Relaxed point defects in InGa2N3 (Cmc21)

Each is one defect in a periodic cell, named by the atoms that it adds and removes. Nearby atoms may have rearranged, and its site needn't be the most stable one. Unless it was free, the lattice is the bulk crystal's, which may come from another functional.

Ge in place of one Ga atom (Ga23GeIn12N36, charge -1), relaxed in r2SCAN:
72
Lattice="9.919 0 0 0 0 10.6699 4.9595 -8.5804 5.3349" pbc="T T T"
N 3.176 -0.862 0.702
N 6.743 -0.882 0.692
In 4.907 -3.816 2.622
Ga 8.25 -3.727 2.613
Ga 6.651 -0.928 2.647
Ga 11.601 -3.79 2.653
Ga 3.258 -0.903 2.663
In 9.938 -0.933 2.693
N 6.724 -4.652 3.237
N 9.912 -4.609 3.169
N 4.947 -1.722 3.163
N 3.161 -4.843 3.372
N 1.787 -1.977 3.352
N 8.16 -1.928 3.36
N 6.746 -6.596 5.049
Ga 8.273 -7.676 5.209
Ga 6.637 -4.726 5.195
In 4.948 -7.582 5.291
Ga 11.61 -7.641 5.335
Ga 3.27 -4.795 5.328
In 9.89 -4.734 5.338
Ga 1.689 -1.944 5.306
In 4.967 -1.864 5.324
Ga 8.235 -1.918 5.316
N 4.956 -3.963 5.837
N 9.929 -1.134 5.847
N 9.914 -6.832 5.856
N 11.694 -3.757 6.023
N 8.103 -3.74 6.031
N 3.172 -0.921 6.012
N 6.75 -0.871 6.029
N 13.105 -6.61 6.06
Ge 6.611 -6.688 7.935
Ga 3.312 -0.995 7.949
In 9.873 -6.736 8.021
Ga 13.196 -6.662 8.025
In 4.995 -3.916 8.006
Ga 8.208 -3.826 7.993
Ga 11.61 -3.803 7.978
In 9.93 -1.04 8.005
Ga 6.661 -0.943 7.987
N 9.918 -4.626 8.486
N 4.996 -1.823 8.487
N 11.689 -7.695 8.686
N 4.947 -7.452 8.689
N 3.169 -4.842 8.69
N 1.807 -1.997 8.709
N 8.132 -2.007 8.693
N 8.091 -7.698 8.789
N 6.758 -4.897 8.781
Ga 11.611 -7.643 10.637
Ga 3.256 -4.781 10.641
In 4.957 -1.859 10.649
Ga 8.232 -1.915 10.644
Ga 8.205 -7.643 10.746
Ga 6.66 -4.808 10.741
In 9.923 -4.711 10.651
Ga 1.693 -1.91 10.665
In 4.979 -7.566 10.852
N 9.928 -6.809 11.138
N 4.941 -3.954 11.139
N 9.916 -1.087 11.185
N 8.161 -3.715 11.342
N 13.05 -6.573 11.372
N 11.703 -3.726 11.367
N 6.771 -6.587 11.504
In 9.968 -6.706 13.294
Ga 13.17 -6.659 13.32
Ga 6.69 -6.633 13.59
N 4.906 -7.53 13.744
N 8.29 -7.796 13.922
N 11.714 -7.715 14.052

Ge in place of one Ga atom (Ga47GeIn24N72, charge +1), relaxed in r2SCAN:
144
Lattice="0 -11.4406 5.3349 9.919 5.7203 5.3349 -9.919 5.7203 5.3349" pbc="T T T"
Ga -1.688 1.942 2.647
In 0.003 -1.02 2.671
Ge 1.689 1.924 2.658
N 0.003 -4.625 3.172
N 0.056 1.126 3.168
N 3.129 0.909 3.343
N -1.78 -1.98 3.367
N 1.789 -1.985 3.367
N -3.143 0.878 3.369
In -0.013 -10.452 5.325
Ga -1.691 -7.643 5.319
Ga 1.689 -7.627 5.328
Ga -3.267 -4.787 5.32
Ga 3.27 -4.784 5.324
In 0 -4.716 5.335
In -4.96 -1.861 5.337
Ga -1.693 -1.928 5.325
Ga 1.694 -1.929 5.324
In 4.966 -1.862 5.345
Ga -6.647 0.93 5.323
Ga -3.266 0.932 5.326
Ga 3.268 0.94 5.338
Ga 6.656 0.932 5.323
Ga -8.227 3.789 5.318
Ga -1.693 3.799 5.324
Ga 1.687 3.791 5.34
Ga 8.231 3.793 5.322
In -4.955 3.856 5.338
In 4.969 3.867 5.345
In -0.003 0.995 5.373
N 0.002 -6.822 5.848
N 0.001 -1.101 5.832
N -4.956 1.758 5.84
N 4.958 1.76 5.822
N -9.914 4.623 5.847
N 0.003 4.623 5.824
N -1.777 -9.457 6.037
N -3.17 -6.6 6.035
N 3.174 -6.603 6.038
N -1.786 -3.74 6.035
N 1.788 -3.739 6.036
N -6.747 -0.881 6.038
N -3.172 -0.879 6.033
N 3.173 -0.873 6.023
N 6.751 -0.878 6.035
N -8.128 1.982 6.034
N -1.784 1.985 6.031
N 1.786 1.981 6.033
N 8.135 1.983 6.033
N -6.748 4.842 6.035
N -3.173 4.843 6.035
N 3.17 4.836 6.025
N 6.755 4.846 6.036
N 1.785 -9.462 6.097
Ga -3.276 -6.654 7.989
In -0.019 -6.703 8.006
Ga 3.287 -6.654 7.983
In -4.962 -3.863 8.001
In 4.957 -3.865 8.011
Ga -1.694 -3.796 7.991
Ga 1.689 -3.797 7.991
In 0 -1.007 8.01
Ga -6.649 -0.941 7.993
Ga -3.271 -0.935 7.989
Ga 3.271 -0.936 7.986
Ga 6.651 -0.938 7.99
Ga -8.226 1.915 7.988
In -4.962 1.862 8.008
Ga -1.692 1.925 7.992
Ga 1.691 1.924 7.996
In 4.963 1.859 8.002
Ga 8.233 1.92 7.988
In -0.001 4.719 8.003
Ga -6.658 4.767 7.979
Ga -3.271 4.785 7.99
Ga 3.272 4.783 7.988
Ga 6.655 4.785 7.99
In -4.935 7.592 8.006
Ga -1.685 7.647 7.991
Ga 1.695 7.643 7.992
In 4.968 7.576 8.009
N -4.96 -7.482 8.51
N 4.96 -7.479 8.513
N 0.001 -4.621 8.514
N -4.959 -1.764 8.506
N 4.958 -1.763 8.505
N -0.001 1.098 8.497
N -4.969 3.977 8.513
N 4.965 3.961 8.501
N 0.002 6.819 8.504
N 1.784 -7.757 8.68
N -1.786 -7.701 8.702
N 3.16 -4.859 8.706
N -6.753 -4.841 8.717
N -3.176 -4.844 8.703
N 6.749 -4.841 8.705
N -8.131 -1.994 8.718
N -1.789 -1.984 8.701
N 1.792 -1.985 8.699
N 8.134 -1.983 8.703
N -6.746 0.873 8.705
N -3.175 0.88 8.701
N 3.175 0.878 8.695
N 6.749 0.878 8.699
N -1.79 3.74 8.699
N 1.788 3.739 8.696
N -3.174 6.599 8.702
N 3.18 6.595 8.701
Ga -6.633 -4.796 10.662
Ga -3.267 -4.786 10.656
Ga 3.269 -4.785 10.662
Ga 6.652 -4.784 10.659
In 0.002 -4.709 10.682
In -4.952 -1.856 10.665
Ga -1.691 -1.924 10.656
Ga 1.697 -1.923 10.656
In 4.959 -1.858 10.674
Ga -3.266 0.936 10.658
Ga 3.27 0.934 10.653
In 0.001 1.002 10.667
Ga -1.688 3.794 10.657
Ga 1.694 3.794 10.654
In 0.004 6.719 10.672
N -4.962 -3.958 11.182
N 4.962 -3.962 11.176
N 0.002 -1.1 11.167
N -4.96 1.757 11.178
N 4.96 1.758 11.171
N 0.004 4.618 11.172
N -1.792 -3.736 11.371
N 1.792 -3.735 11.371
N -3.171 -0.877 11.372
N 3.174 -0.874 11.373
N -1.784 1.981 11.369
N 1.789 1.981 11.367
In 0.003 -1.006 13.331
Ga -3.264 -0.932 13.326
Ga 3.269 -0.937 13.328
Ga -1.689 1.926 13.323
Ga 1.691 1.922 13.319
In 0.002 4.714 13.338
N 0.004 1.099 13.846
N -1.785 -1.98 14.038
N 1.787 -1.983 14.038
